Relaxed structures from a DFT study of Ge on Si's site at the 30° Shockley partial in Si (Fd-3m)

They can include metastable forms and reference structures, such as a clean host or a free molecule. Learned potentials proposed many of the starting structures, and made any amorphous part.

The defect in the dipole's cell (GeSi575), relaxed in r2SCAN:
576
Lattice="20.5541 -18.8822 0.9265 19.5229 18.8822 -0.7957 0 0 15.3992" pbc="T T T"
Si 11.993 9.03 -0.319
Si 27.566 9.829 -0.268
Si 16.5 5.888 -0.151
Si 25.383 6.669 -0.175
Si 25.362 9.019 -0.185
Si 14.233 9.81 -0.203
Si 14.259 12.177 -0.181
Si 16.55 3.532 -0.086
Si 23.222 3.529 -0.074
Si 23.172 5.882 -0.125
Si 18.726 6.667 -0.123
Si 18.707 9.023 -0.138
Si 20.931 9.805 -0.134
Si 20.94 12.162 -0.105
Si 23.159 12.948 -0.132
Si 16.501 12.952 -0.116
Si 23.194 15.305 -0.066
Si 21.016 2.74 -0.048
Si 16.56 15.311 -0.042
Si 18.802 16.106 -0.017
Si 12.379 -0.411 0.14
Si 18.913 -0.398 0.081
Si 14.551 0.389 0.067
Si 21.118 0.386 0.061
Si 12.422 -2.778 0.265
Si 25.758 -2.746 0.252
Si 28.089 -6.659 0.402
Si 10.288 -6.034 0.435
Si 10.284 -3.726 0.436
Si 30.329 -3.443 0.444
Si 30.324 -5.835 0.503
Si 8.047 -6.723 0.554
Si 5.877 -2.773 0.671
Si 32.601 -2.719 0.828
Si 5.952 -0.392 0.849
Si 3.787 0.409 0.941
Si 39.552 -0.408 1.067
Si 37.362 0.397 1.12
Si 4.064 2.764 1.163
Si 6.332 3.531 1.243
Si 32.824 -0.38 1.282
Si 6.377 5.895 1.319
Si 33.123 3.607 1.429
Si 33.134 5.947 1.479
Si 8.626 6.649 1.518
Si 30.922 2.857 1.628
Si 28.697 6.727 1.604
Si 28.686 9.063 1.628
Si 10.876 9.841 1.578
Si 9.186 -0.624 1.716
Si 10.949 2.695 1.68
Si 13.136 5.88 1.68
Si 26.505 5.895 1.738
Si 15.357 9.03 1.736
Si 24.343 2.743 1.849
Si 13.173 3.517 1.761
Si 26.54 3.541 1.785
Si 19.842 5.88 1.81
Si 15.367 6.668 1.758
Si 22.06 6.663 1.8
Si 22.038 9.016 1.787
Si 17.59 9.809 1.783
Si 24.254 9.799 1.75
Si 24.254 12.148 1.775
Si 17.607 12.168 1.812
Si 19.837 12.952 1.829
Si 28.83 -0.378 1.944
Si 24.477 0.389 1.938
Si 17.679 2.744 1.862
Si 19.896 3.526 1.867
Si 19.888 15.31 1.901
Si 22.113 16.106 1.883
Si 15.596 -0.4 2.041
Si 22.272 -0.402 1.976
Si 11.246 0.368 2.037
Si 17.802 0.391 2.003
Si 17.965 -16.116 2.096
Si 20.191 -15.32 2.079
Si 20.178 -3.536 2.112
Si 15.725 -2.753 2.128
Si 22.395 -2.754 2.118
Si 20.24 -12.962 2.15
Si 15.822 -12.158 2.204
Si 22.47 -12.178 2.167
Si 15.823 -9.809 2.229
Si 22.487 -9.819 2.196
Si 18.038 -9.026 2.192
Si 24.719 -9.04 2.244
Si 18.016 -6.673 2.179
Si 24.709 -6.678 2.222
Si 13.571 -5.905 2.242
Si 20.233 -5.89 2.169
Si 13.527 -3.552 2.192
Si 26.902 -3.527 2.219
Si 11.388 -9.063 2.348
Si 26.94 -5.89 2.3
Si 9.17 -2.884 2.327
Si 29.127 -2.705 2.3
Si 30.895 0.608 2.262
Si 29.201 -9.851 2.402
Si 11.376 -6.725 2.37
Si 31.451 -6.658 2.462
Si 6.942 -5.956 2.499
Si 6.961 -3.617 2.546
Si 33.701 -5.906 2.661
Si 33.746 -3.542 2.736
Si 7.256 0.366 2.697
Si 36.014 -2.774 2.817
Si 2.717 -0.407 2.86
Si 0.526 0.398 2.912
Si 36.291 -0.419 3.038
Si 34.126 0.381 3.13
Si 7.477 2.707 3.151
Si 34.2 2.762 3.308
Si 32.034 6.726 3.424
Si 9.747 3.434 3.536
Ge 29.788 3.728 3.541
Si 9.753 5.826 3.477
Si 29.789 6.069 3.544
Si 11.993 9.031 3.532
Si 11.988 6.65 3.577
Si 14.231 9.814 3.65
Si 27.582 9.812 3.585
Si 14.317 2.737 3.728
Si 27.621 2.756 3.716
Si 16.494 5.884 3.7
Si 23.182 5.881 3.723
Si 18.721 6.665 3.727
Si 25.392 6.674 3.671
Si 18.707 9.022 3.711
Si 25.368 9.024 3.664
Si 20.931 9.806 3.715
Si 14.253 12.183 3.675
Si 20.945 12.164 3.742
Si 16.496 12.954 3.741
Si 23.168 12.95 3.716
Si 27.692 0.394 3.84
Si 21.025 2.741 3.801
Si 16.543 3.526 3.767
Si 23.233 3.527 3.776
Si 16.548 15.314 3.818
Si 23.215 15.308 3.779
Si 18.788 16.106 3.84
Si 18.956 -0.396 3.919
Si 25.52 -0.404 3.913
Si 14.438 0.386 3.949
Si 21.161 0.388 3.899
Si 21.276 -16.116 3.996
Si 16.884 -15.316 4.045
Si 23.518 -15.321 4.021
Si 19.057 -2.749 4.027
Si 12.226 -0.428 4.047
Si 16.917 -12.959 4.111
Si 23.576 -12.962 4.095
Si 19.137 -12.173 4.085
Si 19.145 -9.816 4.114
Si 21.369 -9.034 4.118
Si 21.349 -6.678 4.103
Si 16.904 -5.89 4.105
Si 23.575 -5.9 4.131
Si 16.849 -3.538 4.052
Si 23.523 -3.544 4.065
Si 12.415 -2.774 4.123
Si 25.742 -2.75 4.106
Si 25.818 -12.187 4.161
Si 12.513 -9.827 4.244
Si 25.844 -9.82 4.183
Si 14.717 -9.024 4.164
Si 14.695 -6.677 4.155
Si 28.084 -9.039 4.299
Si 28.092 -6.66 4.251
Si 10.245 -5.914 4.292
Si 30.331 -5.84 4.349
Si 10.225 -3.553 4.3
Si 30.345 -3.452 4.287
Si 8.046 -6.724 4.407
Si 5.918 -2.792 4.513
Si 6.132 -0.43 4.636
Si 32.631 -2.737 4.658
Si 3.925 0.392 4.745
Si 30.939 0.605 4.72
Si 32.99 -0.409 5.029
Si 39.493 -0.408 4.957
Si 37.3 0.395 5.023
Si 4.084 2.756 5.002
Si 6.346 3.52 5.077
Si 6.385 5.888 5.16
Si 33.139 3.611 5.257
Si 33.14 5.949 5.325
Si 30.949 2.848 5.394
Si 8.631 6.647 5.363
Si 10.875 9.843 5.429
Si 10.922 2.681 5.545
Si 13.126 5.87 5.533
Si 28.695 6.73 5.512
Si 28.686 9.065 5.508
Si 13.158 3.502 5.616
Si 26.533 3.546 5.643
Si 26.5 5.899 5.594
Si 15.361 6.661 5.608
Si 22.062 6.663 5.646
Si 15.356 9.024 5.584
Si 22.038 9.015 5.636
Si 17.59 9.804 5.632
Si 24.253 9.797 5.6
Si 24.25 12.145 5.629
Si 28.987 -0.36 5.692
Si 17.683 2.745 5.709
Si 24.338 2.744 5.713
Si 19.899 3.527 5.715
Si 19.845 5.881 5.658
Si 17.611 12.164 5.659
Si 19.841 12.951 5.676
Si 19.895 15.309 5.744
Si 22.123 16.107 5.724
Si 15.632 -0.4 5.846
Si 17.828 0.393 5.824
Si 24.442 0.39 5.834
Si 20.183 -15.319 5.936
Si 22.246 -0.403 5.856
Si 17.956 -16.117 5.955
Si 20.236 -12.961 6.003
Si 15.826 -12.155 6.05
Si 22.466 -12.174 6.02
Si 22.487 -9.814 6.047
Si 18.039 -9.025 6.044
Si 18.014 -6.673 6.033
Si 20.231 -5.891 6.022
Si 13.534 -3.555 6.041
Si 20.174 -3.537 5.965
Si 15.731 -2.754 5.969
Si 22.39 -2.755 5.971
Si 11.089 0.349 5.987
Si 15.824 -9.806 6.08
Si 24.721 -9.034 6.095
Si 24.715 -6.671 6.071
Si 13.576 -5.907 6.085
Si 26.949 -5.879 6.146
Si 26.917 -3.512 6.064
Si 29.154 -2.692 6.135
Si 11.389 -9.066 6.174
Si 11.379 -6.73 6.172
Si 29.202 -9.852 6.251
Si 31.446 -6.656 6.317
Si 9.143 -2.873 6.306
Si 6.936 -5.959 6.355
Si 6.943 -3.622 6.425
Si 33.692 -5.899 6.52
Si 33.732 -3.531 6.603
Si 35.995 -2.766 6.677
Si 2.779 -0.406 6.656
Si 0.586 0.398 6.722
Si 7.091 0.394 6.651
Si 36.155 -0.402 6.935
Si 9.141 -0.621 6.961
Si 33.947 0.419 7.043
Si 7.448 2.724 7.021
Si 34.165 2.782 7.168
Si 9.745 5.831 7.331
Si 32.031 6.716 7.272
Si 9.732 3.442 7.392
Si 29.852 3.542 7.383
Si 29.832 5.904 7.386
Si 11.984 6.65 7.428
Si 11.993 9.03 7.381
Si 27.566 9.828 7.437
Si 16.5 5.888 7.548
Si 25.383 6.67 7.524
Si 25.362 9.019 7.515
Si 14.233 9.81 7.497
Si 14.259 12.177 7.519
Si 27.85 0.418 7.633
Si 14.33 2.737 7.574
Si 27.66 2.763 7.557
Si 16.55 3.532 7.614
Si 23.223 3.529 7.63
Si 23.172 5.882 7.575
Si 18.725 6.667 7.576
Si 18.707 9.023 7.561
Si 20.931 9.805 7.566
Si 20.94 12.162 7.595
Si 23.159 12.948 7.568
Si 16.501 12.952 7.584
Si 23.194 15.305 7.634
Si 25.637 -0.397 7.731
Si 21.016 2.74 7.654
Si 16.56 15.312 7.658
Si 18.802 16.106 7.683
Si 21.29 -16.116 7.839
Si 12.379 -0.411 7.84
Si 18.914 -0.398 7.781
Si 14.551 0.389 7.767
Si 21.118 0.386 7.761
Si 16.866 -15.318 7.901
Si 23.53 -15.323 7.862
Si 23.582 -12.964 7.939
Si 19.132 -12.174 7.937
Si 16.84 -3.537 7.904
Si 23.532 -3.536 7.913
Si 19.048 -2.751 7.879
Si 16.91 -12.96 7.963
Si 25.824 -12.193 8.005
Si 19.146 -9.816 7.964
Si 25.845 -9.824 8.03
Si 14.708 -9.033 8.015
Si 21.37 -9.032 7.969
Si 14.683 -6.683 8.008
Si 21.355 -6.675 7.953
Si 16.893 -5.891 7.957
Si 23.581 -5.894 7.98
Si 12.422 -2.778 7.965
Si 25.758 -2.746 7.952
Si 12.494 -9.819 8.094
Si 28.084 -9.04 8.148
Si 28.088 -6.659 8.102
Si 10.288 -6.034 8.135
Si 10.284 -3.726 8.136
Si 30.329 -3.443 8.144
Si 30.324 -5.835 8.203
Si 8.047 -6.723 8.256
Si 5.877 -2.773 8.371
Si 32.6 -2.716 8.528
Si 5.952 -0.392 8.549
Si 3.788 0.409 8.641
Si 39.553 -0.408 8.767
Si 37.362 0.397 8.82
Si 4.065 2.764 8.862
Si 6.333 3.531 8.943
Si 32.822 -0.375 8.982
Si 6.377 5.895 9.018
Si 33.117 3.608 9.133
Si 33.134 5.946 9.179
Si 8.626 6.649 9.217
Si 28.701 6.717 9.307
Si 28.688 9.055 9.331
Si 10.876 9.842 9.278
Si 9.185 -0.624 9.416
Si 10.949 2.694 9.379
Si 30.907 2.874 9.354
Si 13.136 5.88 9.379
Si 26.506 5.895 9.437
Si 15.357 9.03 9.436
Si 13.173 3.517 9.461
Si 26.549 3.542 9.488
Si 19.843 5.88 9.51
Si 15.367 6.668 9.458
Si 22.06 6.663 9.5
Si 22.038 9.016 9.487
Si 17.59 9.809 9.483
Si 24.254 9.798 9.45
Si 24.254 12.147 9.475
Si 17.607 12.169 9.512
Si 19.837 12.952 9.529
Si 28.831 -0.378 9.643
Si 24.479 0.39 9.638
Si 17.678 2.743 9.562
Si 24.35 2.744 9.552
Si 19.895 3.526 9.568
Si 19.888 15.31 9.601
Si 22.113 16.106 9.583
Si 15.596 -0.4 9.741
Si 22.273 -0.401 9.676
Si 11.246 0.368 9.736
Si 17.801 0.391 9.703
Si 17.968 -16.116 9.797
Si 20.192 -15.32 9.779
Si 20.178 -3.535 9.812
Si 15.725 -2.754 9.828
Si 22.396 -2.753 9.817
Si 20.24 -12.962 9.85
Si 15.823 -12.158 9.904
Si 22.47 -12.178 9.867
Si 15.822 -9.809 9.929
Si 22.487 -9.819 9.896
Si 18.038 -9.026 9.892
Si 24.719 -9.04 9.943
Si 18.016 -6.673 9.879
Si 24.709 -6.678 9.922
Si 13.571 -5.906 9.942
Si 20.233 -5.89 9.869
Si 13.527 -3.553 9.892
Si 26.903 -3.526 9.918
Si 11.388 -9.065 10.048
Si 26.94 -5.889 10
Si 9.169 -2.884 10.027
Si 29.127 -2.704 10
Si 30.891 0.614 9.963
Si 29.201 -9.85 10.101
Si 11.375 -6.727 10.07
Si 31.451 -6.658 10.162
Si 6.942 -5.955 10.2
Si 6.961 -3.617 10.246
Si 33.7 -5.904 10.361
Si 33.745 -3.54 10.436
Si 7.256 0.366 10.397
Si 36.013 -2.774 10.516
Si 2.717 -0.407 10.559
Si 0.527 0.398 10.612
Si 36.291 -0.419 10.738
Si 34.126 0.383 10.83
Si 7.477 2.707 10.851
Si 34.201 2.764 11.008
Si 32.029 6.716 11.123
Si 9.747 3.434 11.236
Si 29.792 3.717 11.242
Si 9.753 5.826 11.176
Si 29.788 6.026 11.244
Si 11.993 9.031 11.232
Si 11.988 6.65 11.277
Si 14.231 9.814 11.349
Si 27.582 9.809 11.284
Si 14.316 2.736 11.427
Si 27.654 2.769 11.415
Si 16.494 5.884 11.399
Si 23.183 5.881 11.422
Si 18.721 6.665 11.427
Si 25.394 6.673 11.371
Si 18.706 9.022 11.41
Si 25.369 9.023 11.364
Si 20.93 9.807 11.415
Si 14.253 12.183 11.374
Si 20.945 12.164 11.442
Si 16.496 12.954 11.44
Si 23.168 12.95 11.416
Si 27.697 0.401 11.54
Si 21.026 2.741 11.501
Si 16.542 3.526 11.466
Si 23.235 3.527 11.475
Si 16.548 15.314 11.517
Si 23.215 15.308 11.479
Si 18.788 16.106 11.539
Si 18.956 -0.396 11.619
Si 25.525 -0.399 11.613
Si 14.438 0.386 11.648
Si 21.161 0.388 11.598
Si 21.278 -16.116 11.696
Si 16.885 -15.315 11.744
Si 23.519 -15.321 11.721
Si 19.056 -2.75 11.727
Si 12.225 -0.429 11.746
Si 16.918 -12.958 11.81
Si 23.576 -12.962 11.795
Si 19.138 -12.172 11.784
Si 19.146 -9.815 11.813
Si 21.369 -9.033 11.818
Si 21.35 -6.677 11.803
Si 16.903 -5.892 11.805
Si 23.576 -5.898 11.831
Si 16.849 -3.539 11.752
Si 23.525 -3.541 11.765
Si 12.415 -2.775 11.822
Si 25.745 -2.746 11.805
Si 25.818 -12.187 11.86
Si 12.509 -9.834 11.944
Si 25.844 -9.819 11.882
Si 14.714 -9.029 11.864
Si 14.693 -6.68 11.855
Si 28.084 -9.039 11.999
Si 28.093 -6.659 11.951
Si 10.245 -5.915 11.992
Si 30.331 -5.84 12.048
Si 10.225 -3.554 11.999
Si 30.345 -3.452 11.987
Si 8.046 -6.726 12.107
Si 5.918 -2.791 12.213
Si 6.132 -0.429 12.336
Si 32.629 -2.734 12.358
Si 3.924 0.392 12.444
Si 30.936 0.611 12.418
Si 32.987 -0.404 12.728
Si 39.493 -0.408 12.657
Si 37.3 0.396 12.722
Si 4.084 2.756 12.702
Si 6.346 3.52 12.776
Si 6.385 5.889 12.859
Si 33.135 3.612 12.954
Si 33.141 5.95 13.024
Si 30.933 2.864 13.07
Si 8.631 6.647 13.063
Si 10.875 9.843 13.129
Si 10.921 2.681 13.244
Si 13.126 5.87 13.233
Si 28.698 6.721 13.207
Si 28.688 9.058 13.205
Si 13.158 3.502 13.315
Si 26.542 3.545 13.34
Si 26.501 5.898 13.295
Si 15.361 6.661 13.308
Si 22.062 6.663 13.346
Si 15.356 9.024 13.284
Si 22.037 9.015 13.335
Si 17.589 9.804 13.332
Si 24.253 9.796 13.299
Si 24.25 12.145 13.329
Si 28.988 -0.358 13.392
Si 17.683 2.745 13.408
Si 24.344 2.744 13.41
Si 19.898 3.527 13.413
Si 19.845 5.881 13.357
Si 17.611 12.164 13.359
Si 19.841 12.951 13.375
Si 19.895 15.309 13.443
Si 22.123 16.107 13.423
Si 15.631 -0.401 13.546
Si 17.827 0.392 13.523
Si 24.444 0.391 13.533
Si 20.185 -15.318 13.634
Si 22.247 -0.402 13.555
Si 17.957 -16.117 13.653
Si 20.236 -12.961 13.703
Si 15.827 -12.155 13.749
Si 22.466 -12.173 13.72
Si 22.487 -9.814 13.747
Si 18.039 -9.025 13.743
Si 18.014 -6.673 13.733
Si 20.231 -5.891 13.722
Si 13.534 -3.556 13.74
Si 20.175 -3.537 13.665
Si 15.73 -2.754 13.669
Si 22.391 -2.755 13.671
Si 11.089 0.349 13.686
Si 15.823 -9.806 13.779
Si 24.721 -9.033 13.795
Si 24.715 -6.67 13.771
Si 13.576 -5.909 13.784
Si 26.95 -5.878 13.846
Si 26.918 -3.511 13.764
Si 29.155 -2.69 13.834
Si 11.388 -9.068 13.873
Si 11.379 -6.731 13.871
Si 29.202 -9.852 13.95
Si 31.446 -6.656 14.016
Si 9.143 -2.873 14.005
Si 6.936 -5.958 14.053
Si 6.943 -3.621 14.124
Si 33.692 -5.899 14.219
Si 33.732 -3.531 14.302
Si 35.995 -2.766 14.376
Si 2.779 -0.405 14.356
Si 0.586 0.398 14.421
Si 7.091 0.394 14.351
Si 36.154 -0.402 14.634
Si 9.141 -0.621 14.66
Si 33.947 0.42 14.742
Si 7.448 2.725 14.721
Si 34.165 2.782 14.862
Si 9.745 5.831 15.03
Si 32.031 6.717 14.971
Si 9.732 3.442 15.092
Si 29.851 3.543 15.074
Si 29.833 5.905 15.087
Si 11.984 6.65 15.128
Si 27.85 0.418 15.333
Si 14.33 2.737 15.273
Si 27.661 2.764 15.258
Si 25.637 -0.396 15.431
Si 21.29 -16.116 15.539
Si 16.866 -15.318 15.597
Si 23.53 -15.323 15.561
Si 23.582 -12.964 15.639
Si 19.132 -12.174 15.636
Si 16.84 -3.537 15.604
Si 23.532 -3.536 15.613
Si 19.048 -2.751 15.578
Si 16.91 -12.96 15.662
Si 25.824 -12.193 15.705
Si 19.146 -9.816 15.663
Si 25.845 -9.824 15.729
Si 14.708 -9.033 15.714
Si 21.37 -9.032 15.668
Si 14.683 -6.683 15.708
Si 21.355 -6.675 15.652
Si 16.893 -5.891 15.656
Si 23.581 -5.893 15.68
Si 12.494 -9.819 15.794
Si 28.084 -9.04 15.847
